Relaxed structures: I4/mmm Cs2HgO2(101) on Pnma SrHfO3(010)

3 cells of Cs2HgO2(101) on 3 of SrHfO3(010), with [11-1] along [101]; the film is strained by +3.4% and −2.9% in the plane and +0.0% along its normal. The learned potential PET-MAD placed the film on the substrate, for up to three pairs of terminations. DFT then relaxed up to 6 Å on each side of the interface, with the rest of the substrate held and the rest of the film rigid, and the same atoms of each slab alone.

The interface (30 Cs, 30 Hf, 15 Hg, 120 O and 30 Sr atoms), relaxed in r2SCAN+rVV10:
225
Lattice="5.7614 5.779 0 -11.5228 5.779 0 0 0 53.76" pbc="T T F"
O -2.52 2.734 6.993
O -6.121 5.622 6.992
O -0.359 5.622 6.992
O 5.402 5.622 6.992
O -8.281 8.513 6.993
O -2.52 8.513 6.993
Sr -5.874 3.11 7.136
Sr -0.113 3.11 7.136
Sr -8.524 5.997 7.132
Sr -2.763 5.997 7.132
Sr 2.999 5.997 7.132
Sr -5.874 8.889 7.136
O 1.177 1.712 8.755
O -4.055 4.602 8.755
O 1.706 4.602 8.755
O -4.584 7.491 8.755
O 1.177 7.491 8.755
O -4.055 10.381 8.755
Hf 0.015 0.022 8.988
Hf -2.896 2.91 8.988
Hf 2.866 2.91 8.988
Hf -5.747 5.801 8.988
Hf 0.015 5.801 8.988
Hf -2.896 8.689 8.988
O -1.693 1.192 9.276
O -6.946 4.08 9.276
O -1.184 4.08 9.276
O -7.454 6.971 9.276
O -1.693 6.971 9.276
O -6.946 9.859 9.276
Sr -0.018 2.741 11.088
O -3.264 2.986 11.071
O 2.497 2.986 11.071
Sr -8.621 5.629 11.087
Sr -2.86 5.629 11.087
Sr 2.902 5.629 11.087
O -11.136 5.875 11.071
O -5.375 5.875 11.071
O 0.386 5.875 11.071
Sr -5.78 8.52 11.088
Sr -0.018 8.52 11.088
O -3.264 8.765 11.071
O -1.622 1.263 12.811
O -7.02 4.152 12.811
O -1.258 4.152 12.811
O -7.384 7.042 12.811
O -1.622 7.042 12.811
O -7.02 9.931 12.811
Hf 0 0 13.103
Hf -2.881 2.889 13.103
Hf 2.881 2.889 13.103
Hf -5.761 5.779 13.103
Hf 0 5.779 13.103
Hf -2.881 8.668 13.103
O 1.258 1.627 13.394
O -4.139 4.516 13.394
O 1.622 4.516 13.394
O -4.503 7.406 13.394
O 1.258 7.406 13.394
O -4.139 10.295 13.394
O -2.488 2.81 15.139
Sr -5.731 3.031 15.139
Sr 0.03 3.031 15.139
O -6.154 5.7 15.139
O -0.393 5.7 15.139
O 5.369 5.7 15.139
Sr -8.672 5.92 15.139
Sr -2.911 5.92 15.139
Sr 2.851 5.92 15.139
O -8.249 8.589 15.139
O -2.488 8.589 15.139
Sr -5.732 8.81 15.139
O 1.258 1.627 16.884
O -4.139 4.516 16.884
O 1.622 4.516 16.884
O -4.503 7.406 16.884
O 1.258 7.406 16.884
O -4.139 10.295 16.884
Hf 0 0 17.176
Hf -2.881 2.889 17.176
Hf 2.881 2.889 17.176
Hf -5.761 5.779 17.176
Hf 0 5.779 17.176
Hf -2.881 8.668 17.176
O -1.622 1.263 17.467
O -7.02 4.152 17.467
O -1.258 4.152 17.467
O -7.384 7.042 17.467
O -1.622 7.042 17.467
O -7.02 9.931 17.467
Sr -0.03 2.748 19.212
O -3.273 2.969 19.212
O 2.488 2.969 19.212
Sr -8.612 5.638 19.212
Sr -2.851 5.638 19.212
Sr 2.911 5.638 19.212
O -11.13 5.858 19.212
O -5.369 5.858 19.212
O 0.393 5.858 19.212
Sr -5.791 8.527 19.212
Sr -0.03 8.527 19.212
O -3.273 8.748 19.212
O -7.409 7.03 20.943
O -1.608 7.033 20.894
O -7.025 9.935 20.904
O -1.248 4.135 20.966
O -1.633 1.264 21.056
O -7.001 4.144 21.054
Hf 2.865 2.886 21.21
Hf -5.763 5.796 21.241
Hf 0.007 5.764 21.22
Hf -2.865 8.632 21.249
Hf -2.909 2.896 21.266
Hf -5.742 11.53 21.263
O 1.245 1.649 21.543
O -4.134 4.554 21.491
O -4.522 7.437 21.473
O -4.098 10.295 21.534
O 1.637 4.539 21.559
O 1.229 7.417 21.569
O -8.148 8.655 23.225
Sr -0.091 2.862 23.344
O -2.644 2.986 23.321
O 5.433 5.626 23.27
O -0.488 5.749 23.268
O -5.993 5.867 23.311
Sr 2.935 5.917 23.345
O -2.554 8.454 23.304
Sr -5.63 8.781 23.316
Sr -5.717 3.029 23.398
Sr -8.624 5.79 23.358
Sr -3.036 5.818 23.354
O 1.42 1.502 24.892
O 1.462 4.376 25.042
O -4.272 10.141 24.984
Hf -0.085 5.766 25.145
Hf -8.605 8.674 25.085
O -1.469 1.402 25.194
O -7.144 4.3 25.232
O -4.284 4.4 25.205
O 1.379 7.232 25.195
O -4.36 7.282 25.231
Hf 0.028 0.039 25.349
Hf -2.857 8.688 25.341
Hf -2.855 2.872 25.417
Hf -5.795 5.83 25.363
O -7.344 7.176 25.56
O -7.188 10.078 25.565
O -1.391 4.32 25.658
O -1.436 7.185 25.691
O -11.22 5.997 27.442
O -2.834 2.611 27.524
O -3.014 8.997 27.509
Hg -7.617 4.871 27.633
Cs 2.67 5.496 27.573
O -5.847 5.811 27.585
Cs -3.092 5.952 27.64
Cs -5.881 8.705 27.64
Cs 0.2 8.063 28.105
Hg -1.131 3.479 28.194
Hg -9.776 7.194 28.15
O -0.002 4.917 28.962
O -8.469 8.316 29.1
Cs 5.048 5.579 30.185
Cs -3.015 8.82 30.336
Cs -6.658 7.243 31.097
Cs 1.462 3.803 31.17
Cs -2.045 5.375 31.282
O 2.998 6 32.218
O -0.973 7.987 32.174
O -4.829 9.921 32.156
Hg -1.961 1.93 32.715
Hg -5.802 3.856 32.715
Hg -9.643 5.782 32.715
O -1.145 3.65 33.286
O -4.986 5.576 33.286
O -8.827 7.502 33.286
Cs 0.431 6.059 34.111
Cs -3.41 7.985 34.111
Cs -7.251 9.912 34.111
Cs 0.773 2.477 35.49
Cs -3.068 4.403 35.49
Cs -6.909 6.329 35.49
O 2.345 4.887 36.32
O -1.496 6.813 36.32
O -5.337 8.74 36.32
Hg 3.17 6.603 36.889
Hg -0.671 8.529 36.889
Hg -4.512 10.455 36.889
O -1.775 2.544 37.46
O -5.616 4.47 37.46
O -9.457 6.396 37.46
Cs -0.199 4.953 38.286
Cs -4.04 6.88 38.286
Cs -7.881 8.806 38.286
Cs 0.143 1.371 39.665
Cs -3.698 3.297 39.665
Cs -7.539 5.223 39.665
O 1.715 3.781 40.495
O -2.126 5.707 40.495
O -5.967 7.634 40.495
Hg 2.54 5.497 41.064
Hg -1.301 7.423 41.064
Hg -5.142 9.35 41.064
O -2.405 1.438 41.635
O -6.246 3.364 41.635
O -10.087 5.29 41.635
Cs -0.891 3.815 42.56
Cs -4.732 5.741 42.56
Cs -8.573 7.668 42.56
Cs 5.191 5.928 43.834
Cs 1.351 7.854 43.834
Cs -2.49 9.78 43.834
O 0.882 2.583 45.039
O -2.958 4.509 45.039
O -6.799 6.436 45.039
Hg 1.837 4.3 45.359
Hg -2.004 6.226 45.359
Hg -5.845 8.152 45.359
O 2.789 5.987 45.594
O -1.052 7.913 45.594
O -4.893 9.839 45.594
Cs -1.627 2.433 46.654
Cs -5.468 4.36 46.654
Cs -9.308 6.286 46.654

The strained slab of I4/mmm Cs2HgO2(101) alone (30 Cs, 15 Hg and 30 O atoms), relaxed in r2SCAN+rVV10:
75
Lattice="5.7614 5.779 0 -11.5228 5.779 0 0 0 33.6" pbc="T T F"
Cs 1.972 4.985 7.127
Cs -1.87 6.913 7.125
Cs -5.714 8.837 7.125
O -6.321 3.39 8.148
O -10.166 5.314 8.146
O -2.481 1.462 8.151
Hg -1.511 3.141 8.39
Hg -5.351 5.068 8.388
Hg -9.195 6.991 8.387
O -0.534 4.848 8.693
O -4.375 6.776 8.692
O -8.218 8.698 8.694
Cs 4.721 5.371 9.9
Cs 0.879 7.3 9.899
Cs -2.959 9.227 9.898
Cs 1.224 3.619 11.153
Cs -2.619 5.544 11.157
Cs -6.459 7.471 11.155
O 2.694 6.037 12.101
O -1.147 7.963 12.102
O -4.988 9.889 12.101
Hg -2.18 1.938 12.613
Hg -6.021 3.864 12.613
Hg -9.862 5.79 12.613
O -1.364 3.658 13.184
O -5.205 5.584 13.184
O -9.046 7.51 13.184
Cs 4.053 4.141 14.009
Cs 0.212 6.067 14.009
Cs -3.629 7.993 14.009
Cs 0.554 2.485 15.388
Cs -3.287 4.411 15.388
Cs -7.128 6.337 15.388
O 2.126 4.895 16.218
O -1.715 6.821 16.218
O -5.556 8.748 16.218
Hg 2.951 6.611 16.787
Hg -0.89 8.537 16.787
Hg -4.731 10.463 16.787
O -1.994 2.552 17.358
O -5.835 4.478 17.358
O -9.676 6.404 17.358
Cs -0.418 4.961 18.184
Cs -4.259 6.888 18.184
Cs -8.1 8.814 18.184
Cs -0.076 1.379 19.563
Cs -3.917 3.305 19.563
Cs -7.758 5.231 19.563
O 1.496 3.789 20.393
O -2.345 5.716 20.393
O -6.186 7.642 20.393
Hg 2.321 5.505 20.962
Hg -1.52 7.431 20.962
Hg -5.361 9.357 20.962
O -2.624 1.446 21.533
O -6.465 3.372 21.533
O -10.306 5.298 21.533
Cs -1.11 3.823 22.458
Cs -4.951 5.75 22.458
Cs -8.792 7.676 22.458
Cs 4.972 5.936 23.732
Cs 1.131 7.862 23.732
Cs -2.709 9.788 23.732
O 0.663 2.591 24.937
O -3.178 4.517 24.937
O -7.018 6.444 24.937
Hg 1.618 4.308 25.258
Hg -2.223 6.234 25.258
Hg -6.064 8.161 25.258
O 2.57 5.995 25.492
O -1.271 7.921 25.492
O -5.112 9.847 25.492
Cs -1.846 2.441 26.552
Cs -5.687 4.368 26.552
Cs -9.527 6.294 26.552

The interface (30 Cs, 30 Hf, 15 Hg, 120 O and 30 Sr atoms), relaxed in r2SCAN+rVV10:
225
Lattice="5.7614 5.779 0 -11.5228 5.779 0 0 0 53.76" pbc="T T F"
O -7.109 4.239 6.844
O -1.347 4.239 6.844
O -7.109 10.018 6.844
O -1.528 1.351 6.852
O -7.289 7.13 6.852
O -1.528 7.13 6.852
Hf -2.824 2.899 7.101
Hf -5.817 5.787 7.101
Hf -0.056 5.787 7.101
Hf 5.706 5.787 7.101
Hf -8.586 8.678 7.101
Hf -2.824 8.678 7.101
O 1.383 1.493 7.282
O -4.259 4.384 7.282
O 1.502 4.384 7.282
O -4.378 7.272 7.282
O 1.383 7.272 7.282
O -4.259 10.163 7.282
Sr -5.717 2.965 8.911
Sr 0.044 2.965 8.911
Sr -8.687 5.855 8.914
Sr -2.925 5.855 8.914
Sr 2.836 5.855 8.914
Sr -5.717 8.744 8.911
O -2.511 2.837 9.04
O -6.127 5.722 9.039
O -0.365 5.722 9.039
O 5.396 5.722 9.039
O -8.272 8.616 9.04
O -2.511 8.616 9.04
O 1.238 1.646 10.78
O -4.118 4.537 10.784
O 1.643 4.537 10.784
O -4.523 7.425 10.78
O 1.238 7.425 10.78
O -4.118 10.316 10.784
Hf -2.892 2.878 11.086
Hf 2.87 2.878 11.086
Hf -5.754 5.767 11.086
Hf 0.008 5.767 11.086
Hf -2.892 8.657 11.086
Hf -5.754 11.546 11.086
O -1.622 1.263 11.364
O -7.02 4.152 11.364
O -1.258 4.152 11.364
O -7.384 7.042 11.364
O -1.622 7.042 11.364
O -7.02 9.931 11.364
Sr -0.03 2.748 13.109
O -3.273 2.969 13.109
O 2.488 2.969 13.109
Sr -8.612 5.638 13.109
Sr -2.851 5.638 13.109
Sr 2.911 5.638 13.109
O -11.13 5.858 13.109
O -5.369 5.858 13.109
O 0.393 5.858 13.109
Sr -5.791 8.527 13.109
Sr -0.03 8.527 13.109
O -3.273 8.748 13.109
O -1.622 1.263 14.854
O -7.02 4.152 14.854
O -1.258 4.152 14.854
O -7.384 7.042 14.854
O -1.622 7.042 14.854
O -7.02 9.931 14.854
Hf 0 0 15.146
Hf -2.881 2.889 15.146
Hf 2.881 2.889 15.146
Hf -5.761 5.779 15.146
Hf 0 5.779 15.146
Hf -2.881 8.668 15.146
O 1.258 1.627 15.437
O -4.139 4.516 15.437
O 1.622 4.516 15.437
O -4.503 7.406 15.437
O 1.258 7.406 15.437
O -4.139 10.295 15.437
O -2.488 2.81 17.182
Sr -5.731 3.031 17.182
Sr 0.03 3.031 17.182
O -6.154 5.7 17.182
O -0.393 5.7 17.182
O 5.369 5.7 17.182
Sr -8.672 5.92 17.182
Sr -2.911 5.92 17.182
Sr 2.851 5.92 17.182
O -8.249 8.589 17.182
O -2.488 8.589 17.182
Sr -5.732 8.81 17.182
O 1.258 1.627 18.927
O -4.139 4.516 18.927
O 1.622 4.516 18.927
O -4.503 7.406 18.927
O 1.258 7.406 18.927
O -4.139 10.295 18.927
Hf 0 0 19.219
Hf -2.881 2.889 19.219
Hf 2.881 2.889 19.219
Hf -5.761 5.779 19.219
Hf 0 5.779 19.219
Hf -2.881 8.668 19.219
O -1.622 1.263 19.51
O -7.02 4.152 19.51
O -1.258 4.152 19.51
O -7.384 7.042 19.51
O -1.622 7.042 19.51
O -7.02 9.931 19.51
O 2.446 2.952 21.24
Sr -8.638 5.617 21.209
Sr -2.831 5.648 21.245
Sr 2.904 5.629 21.224
O -11.161 5.872 21.244
O 0.378 5.915 21.248
Sr 0.02 8.554 21.218
O -3.284 8.69 21.248
Sr -0.06 2.713 21.264
O -3.204 3.03 21.285
O -5.348 5.836 21.275
Sr -5.804 8.507 21.252
O -1.684 1.178 23.012
O -6.968 4.092 23.019
O -7.445 6.984 23.016
O -7.047 9.9 22.982
O -1.187 4.163 23.084
O -1.661 7.057 23.086
Hf 2.846 2.891 23.286
Hf -5.736 5.775 23.35
Hf 0.014 5.849 23.296
Hf -2.96 8.688 23.313
Hf -5.772 11.527 23.312
Hf -2.811 2.925 23.387
O -4.036 10.416 23.351
O 1.651 4.582 23.541
O 1.261 7.497 23.506
O 1.149 1.68 23.593
O -4.607 7.486 23.625
O -4.069 4.563 23.744
Sr -8.684 5.971 24.983
Sr -0.191 8.757 25.003
Sr 3.02 5.882 25.069
O -6.242 5.659 25.323
O -0.249 5.911 25.331
O -8.414 8.527 25.301
O -6.043 11.183 25.327
O -2.308 2.607 25.356
Sr 0.16 3.387 25.362
Sr -2.738 6.096 25.401
O -2.589 8.686 25.35
Sr -6.001 8.571 25.491
Cs -3.665 3.094 27.705
Cs -0.243 0.953 27.758
O 0.812 3.58 27.883
Cs -7.345 5.089 27.851
O -2.636 5.692 27.953
O -6.035 7.819 28.081
Hg 1.901 5.112 28.469
Hg -1.517 7.2 28.55
Hg -5.046 9.341 28.805
O 3.024 6.545 29.24
O -0.447 8.709 29.249
O -9.91 5.193 29.476
Cs -8.617 7.775 29.982
Cs -4.674 5.848 30.125
Cs -1.02 3.779 30.163
Cs 5.112 5.868 31.507
Cs 1.285 7.774 31.455
Cs -2.431 9.762 31.527
O 0.875 2.576 32.281
O -2.966 4.488 32.325
O -6.788 6.419 32.293
Hg 1.771 4.222 32.885
Hg -2.07 6.149 32.885
Hg -5.911 8.075 32.885
O 2.587 5.942 33.456
O -1.254 7.869 33.456
O -5.095 9.795 33.456
Cs -1.599 2.573 34.282
Cs -5.44 4.499 34.282
Cs -9.28 6.426 34.282
Cs 4.505 4.769 35.66
Cs 0.664 6.696 35.66
Cs -3.177 8.622 35.66
O 0.316 1.401 36.49
O -3.525 3.327 36.49
O -7.366 5.253 36.49
Hg 1.141 3.116 37.06
Hg -2.7 5.043 37.06
Hg -6.541 6.969 37.06
O 1.957 4.836 37.631
O -1.884 6.763 37.631
O -5.725 8.689 37.631
Cs -2.229 1.467 38.457
Cs -6.069 3.393 38.457
Cs -9.91 5.32 38.457
Cs 0.034 5.59 39.835
Cs -3.807 7.516 39.835
Cs -7.648 9.442 39.835
O -0.315 0.295 40.665
O -4.155 2.221 40.665
O -7.996 4.148 40.665
Hg 0.511 2.01 41.235
Hg -3.33 3.937 41.235
Hg -7.171 5.863 41.235
O 1.327 3.731 41.806
O -2.514 5.657 41.806
O -6.355 7.583 41.806
Cs 2.841 6.108 42.73
Cs -1 8.034 42.73
Cs -4.841 9.961 42.73
Cs -0.679 4.368 44.004
Cs -4.52 6.294 44.004
Cs -8.361 8.22 44.004
O 4.614 4.876 45.21
O 0.773 6.802 45.21
O -3.067 8.728 45.21
Hg -0.193 0.814 45.53
Hg -4.034 2.74 45.53
Hg -7.875 4.666 45.53
O 0.759 2.5 45.764
O -3.082 4.427 45.764
O -6.922 6.353 45.764
Cs 2.105 4.726 46.824
Cs -1.736 6.652 46.824
Cs -5.577 8.579 46.824
